Relaxed structures from a DFT study of Sb on As's site in GaAlAs2 (P-4m2)

They can include metastable forms and reference structures, such as a clean host or a free molecule. Learned potentials proposed many of the starting structures, and made any amorphous part.

A periodic cell (Al12As23Ga12Sb), relaxed in r2SCAN:
48
Lattice="-4.0142 -8.0284 -5.6691 4.0142 -8.0284 5.6691 -8.0284 4.0142 5.6691" pbc="T T T"
Al -6.148 -6.024 -2.754
As -2.027 -12.026 -1.458
As -6.037 -8.051 -1.398
As -1.985 -8.042 -1.397
As -6.041 -3.993 -1.402
As -1.98 -3.991 -1.396
Ga -4.01 -8.024 0.002
Ga -8.037 -4.008 0.023
Ga -4.007 -4.011 -0.009
Sb 0 -14.053 1.422
As -4.021 -10.035 1.417
As -0.012 -10.02 1.413
As -8.017 -6.024 1.426
As -3.997 -6.012 1.41
As 0.006 -6.024 1.432
As -7.985 -1.995 1.425
As -3.995 -2.011 1.417
As 0.013 -2.022 1.418
Al -6.025 -10.037 2.831
Al -2.017 -10.036 2.828
Al -10.029 -6.003 2.823
Al -5.998 -6.003 2.818
Al -2.001 -6.021 2.837
Al 2.007 -6.027 2.839
Al -5.987 -2.003 2.837
Al -1.994 -2.005 2.828
Al -9.913 -2.001 2.922
As -5.997 -12.06 4.214
As 1.986 -8.055 4.207
As -6.003 -8.01 4.209
As -2.007 -8.032 4.238
As -6.016 -4.01 4.242
As -2.007 -4.011 4.238
As -6.018 -0.001 4.248
Ga -8.031 -7.937 5.586
Ga -4.015 -8.026 5.66
Ga 0.004 -8.043 5.659
Ga -8.011 -4.006 5.685
Ga -4.011 -4.018 5.666
Ga 0 -4.008 5.662
Ga -8.01 -0.008 5.692
Ga -4.024 -0.012 5.687
As -4.028 -6.027 7.081
As -0.036 -6.029 7.066
As -4.022 -2.02 7.098
Al -6.036 -6.041 8.48
Al -2.02 -6.036 8.485
Ga -4.016 -4.11 11.25

A periodic cell (Al24As47Ga24Sb), relaxed in r2SCAN:
96
Lattice="8.0284 0 -11.3381 4.0142 12.0426 -5.6691 8.0284 4.0142 11.3381" pbc="T T T"
Al 10.041 10.038 -14.181
As 10.033 8.038 -12.762
As 10.016 12.02 -12.731
As 14.071 12.019 -12.729
Ga 12.038 8.028 -11.34
Ga 12.042 12.045 -11.333
Sb 8.024 2.006 -9.911
As 12.033 6.021 -9.915
As 8.023 6.052 -9.918
As 8.031 10.036 -9.918
As 12.043 10.033 -9.918
As 16.049 14.039 -9.918
Al 10.03 6.024 -8.506
Al 10.039 10.035 -8.503
Al 14.047 10.031 -8.503
Al 10.163 2.009 -8.412
As 6 4.035 -7.059
As 10.062 4.04 -7.058
As 6.019 8.027 -7.088
As 10.037 8.029 -7.09
As 14.043 8.027 -7.089
As 6.041 12.02 -7.116
As 10.035 12.045 -7.095
As 14.048 12.04 -7.095
Ga 8.029 4.011 -5.667
Ga 8.028 8.026 -5.672
Ga 12.039 8.029 -5.666
Ga 8.03 12.042 -5.668
Ga 12.04 12.045 -5.677
Ga 16.055 12.042 -5.675
Ga 12.062 4.024 -5.643
As 4.023 10.004 -4.254
As 8.024 10.034 -4.252
As 12.035 10.044 -4.255
As 16.054 10.04 -4.251
As 12.056 14.048 -4.25
As 16.064 14.049 -4.25
As 4.011 2.007 -4.238
As 8.026 2.008 -4.245
As 4.014 6.018 -4.247
As 8.029 6.02 -4.246
As 12.049 6.031 -4.233
Al 14.039 10.053 -2.851
Al 6.019 2.01 -2.833
Al 10.033 2.006 -2.834
Al 6.022 6.022 -2.834
Al 10.035 6.026 -2.833
Al 14.056 6.027 -2.828
Al 6.024 10.033 -2.835
Al 10.032 10.035 -2.84
Al 10.066 14.049 -2.828
Al 14.058 14.054 -2.84
As 2.026 4.035 -1.452
As 14.027 3.994 -1.452
As 6.021 4.016 -1.422
As 10.029 4.017 -1.427
As 6.02 8.028 -1.42
As 10.026 8.032 -1.423
As 14.027 8.053 -1.445
As 10.04 12.036 -1.423
As 14.05 12.052 -1.426
Ga 16.057 8.134 -0.078
Ga 4.013 4.017 0
Ga 8.026 4.013 0
Ga 12.036 4.009 -0.006
Ga 8.023 8.021 0.003
Ga 12.033 8.033 -0.002
Ga 8.046 12.02 0.019
Ga 12.045 12.039 -0.004
Ga 16.056 12.059 -0.004
As 4.06 2.009 1.423
As 8.015 6.016 1.425
As 12 6.019 1.412
As 8.033 10.019 1.435
As 12.044 10.034 1.421
As 12.043 14.043 1.419
Al 6.011 6.023 2.834
Al 10.013 6.02 2.837
Al 10.04 10.025 2.837
Al 14.046 10.037 2.836
Al 10.026 14.031 2.819
Al 14.056 14.033 2.821
Al 13.919 6.021 2.925
As 6.024 4.019 4.247
As 10.028 4.012 4.248
As 10.033 12.032 4.243
As 10.024 8.027 4.253
Ga 12.04 15.954 5.59
Ga 8.026 4.013 5.673
Ga 12.025 4.013 5.685
Ga 8.018 8.03 5.673
Ga 12.022 8.028 5.686
Ga 12.039 12.023 5.665
As 8.026 6.021 7.093
Al 10.031 6.019 8.505
Al 10.04 10.055 8.491

A periodic cell (Al12As23Ga12Sb), relaxed in HSE06:
48
Lattice="-4.0142 -8.0284 -5.6691 4.0142 -8.0284 5.6691 -8.0284 4.0142 5.6691" pbc="T T T"
Al -6.148 -6.024 -2.754
As -2.027 -12.026 -1.458
As -6.037 -8.051 -1.398
As -1.985 -8.042 -1.397
As -6.041 -3.993 -1.402
As -1.98 -3.991 -1.396
Ga -4.01 -8.024 0.002
Ga -8.037 -4.008 0.023
Ga -4.007 -4.011 -0.009
Sb 0 -14.053 1.422
As -4.021 -10.035 1.417
As -0.012 -10.02 1.413
As -8.017 -6.024 1.426
As -3.997 -6.012 1.41
As 0.006 -6.024 1.432
As -7.985 -1.995 1.425
As -3.995 -2.011 1.417
As 0.013 -2.022 1.418
Al -6.025 -10.037 2.831
Al -2.017 -10.036 2.828
Al -10.029 -6.003 2.823
Al -5.998 -6.003 2.818
Al -2.001 -6.021 2.837
Al 2.007 -6.027 2.839
Al -5.987 -2.003 2.837
Al -1.994 -2.005 2.828
Al -9.913 -2.001 2.922
As -5.997 -12.06 4.214
As 1.986 -8.055 4.207
As -6.003 -8.01 4.209
As -2.007 -8.032 4.238
As -6.016 -4.01 4.242
As -2.007 -4.011 4.238
As -6.018 -0.001 4.248
Ga -8.031 -7.937 5.586
Ga -4.015 -8.026 5.66
Ga 0.004 -8.043 5.659
Ga -8.011 -4.006 5.685
Ga -4.011 -4.018 5.666
Ga 0 -4.008 5.662
Ga -8.01 -0.008 5.692
Ga -4.024 -0.012 5.687
As -4.028 -6.027 7.081
As -0.036 -6.029 7.066
As -4.022 -2.02 7.098
Al -6.036 -6.041 8.48
Al -2.02 -6.036 8.485
Ga -4.016 -4.11 11.25

A periodic cell (Al12As23Ga12Sb), relaxed in DD-RSH-CAM:
48
Lattice="-4.0142 -8.0284 -5.6691 4.0142 -8.0284 5.6691 -8.0284 4.0142 5.6691" pbc="T T T"
Al -6.146 -6.024 -2.754
As -2.029 -12.027 -1.466
As -6.04 -8.052 -1.406
As -1.983 -8.043 -1.403
As -6.039 -3.994 -1.409
As -1.983 -3.991 -1.404
Ga -4.014 -12.038 -0.003
Ga -4.011 -8.02 -0.001
Ga -8.038 -4.005 0.02
Ga -4.007 -4.014 -0.005
Sb 0 -14.05 1.426
As -4.021 -10.032 1.421
As -0.012 -10.022 1.424
As -8.017 -6.021 1.43
As -3.997 -6.013 1.42
As 0.006 -6.021 1.436
As -7.985 -1.997 1.436
As -3.995 -2.008 1.421
As 0.013 -2.024 1.428
Al -6.024 -10.037 2.831
Al -2.019 -10.037 2.828
Al -10.027 -6.003 2.823
Al -6 -6.004 2.818
Al -1.999 -6.021 2.837
Al 2.005 -6.027 2.839
Al -5.986 -2.002 2.837
Al -1.995 -2.006 2.828
Al -9.915 -2.002 2.922
As -5.999 -12.061 4.206
As 1.988 -8.055 4.201
As -6.001 -8.01 4.202
As -2.01 -8.032 4.23
As -6.018 -4.01 4.234
As -2.005 -4.012 4.232
As -6.016 -0.001 4.241
Ga -8.031 -7.933 5.584
Ga -4.014 -8.028 5.664
Ga 0.003 -8.04 5.657
Ga -8.011 -4.008 5.689
Ga -4.012 -4.015 5.663
Ga -8.011 -0.005 5.69
Ga -4.023 -0.015 5.691
As -4.028 -6.024 7.085
As -0.036 -6.031 7.076
As -4.022 -2.022 7.108
Al -6.034 -6.041 8.48
Al -2.022 -6.037 8.485
Ga -4.016 -4.112 11.254
